Relaxed point defects in Ti2Ge3Si (Pmma)

Each is one defect in a periodic cell, named by the atoms that it adds and removes. Nearby atoms may have rearranged, and its site needn't be the most stable one. Unless it was free, the lattice is the bulk crystal's, which may come from another functional.

Zn in place of one Si atom (Ge48Si15Ti32Zn), relaxed in PBEsol:
96
Lattice="7.2658 -7.1944 0 14.5316 0 0 29.0633 0 13.9952" pbc="T T T"
Ge 9.967 -5.394 0.949
Ge 13.627 -5.394 0.895
Ge 17.258 -5.394 0.896
Ge 6.349 -1.786 0.894
Ge 10.004 -1.786 0.894
Ge 13.615 -1.808 0.894
Ge 17.27 -1.808 0.894
Ge 20.918 -5.394 0.951
Ti 8.177 -3.539 1.439
Ti 15.443 -0.055 1.44
Ti 11.812 -7.189 1.486
Ti 15.443 -7.189 1.485
Ti 19.074 -7.189 1.486
Ti 11.811 -3.6 1.486
Ti 15.443 -3.599 1.485
Ti 19.074 -3.6 1.486
Ge 17.257 -7.193 3.504
Ge 20.902 -7.18 3.502
Ge 24.515 -7.18 3.501
Si 15.442 -5.395 3.502
Si 19.075 -5.394 3.505
Zn 22.708 -5.394 3.506
Si 26.342 -5.394 3.504
Ge 13.628 -3.595 3.503
Ge 17.257 -3.596 3.504
Ge 20.903 -3.608 3.502
Ge 24.514 -3.609 3.501
Si 11.809 -1.797 3.501
Si 15.443 -1.791 3.491
Si 19.075 -1.798 3.501
Si 22.709 -1.803 3.491
Ge 20.894 0.001 3.503
Ti 17.255 -5.394 5.521
Ti 28.162 -5.394 5.521
Ti 13.631 -1.795 5.519
Ti 17.254 -1.795 5.52
Ti 20.897 -1.799 5.519
Ti 24.519 -1.799 5.519
Ti 20.826 -5.394 5.566
Ti 24.591 -5.394 5.566
Ge 22.708 -7.147 6.04
Ge 22.708 -3.641 6.041
Ge 19.062 -3.583 6.107
Ge 26.355 -3.583 6.106
Ge 29.974 -3.591 6.11
Ge 19.089 -0.011 6.107
Ge 22.708 -0.004 6.11
Ge 26.327 -0.011 6.108
Ge 20.902 -3.595 7.872
Ge 24.514 -3.594 7.871
Ge 28.158 -3.595 7.901
Ge 31.79 -3.595 7.902
Ge 17.248 0 7.871
Ge 20.892 0 7.901
Ge 24.524 0.001 7.902
Ge 28.168 0 7.872
Ti 26.339 -5.394 8.475
Ti 29.974 -5.395 8.482
Ti 33.609 -5.394 8.474
Ti 37.24 -5.394 8.479
Ti 22.708 -1.793 8.487
Ti 26.341 -1.797 8.479
Ti 29.974 -1.802 8.488
Ti 33.607 -1.798 8.479
Ge 29.974 -7.193 10.498
Ge 33.61 -7.191 10.493
Ge 37.24 -7.194 10.497
Ge 40.87 -7.192 10.493
Si 28.155 -5.395 10.496
Si 31.793 -5.395 10.496
Si 35.425 -5.394 10.493
Si 39.055 -5.394 10.493
Ge 26.338 -3.597 10.493
Ge 29.974 -3.596 10.498
Ge 33.61 -3.598 10.493
Ge 37.24 -3.595 10.497
Si 24.525 -1.798 10.497
Si 28.157 -1.796 10.498
Si 31.791 -1.796 10.497
Si 35.423 -1.799 10.497
Ti 35.423 -7.192 12.508
Ti 39.057 -7.193 12.508
Ti 42.686 -7.187 12.506
Ti 46.326 -7.187 12.506
Ti 31.794 -3.602 12.507
Ti 35.423 -3.596 12.508
Ti 39.057 -3.596 12.507
Ti 42.686 -3.601 12.506
Ge 33.621 -5.394 13.126
Ge 37.24 -5.394 13.121
Ge 40.859 -5.394 13.125
Ge 44.506 -5.394 13.103
Ge 29.974 -1.8 13.112
Ge 33.607 -1.797 13.092
Ge 37.24 -1.794 13.112
Ge 40.873 -1.797 13.092
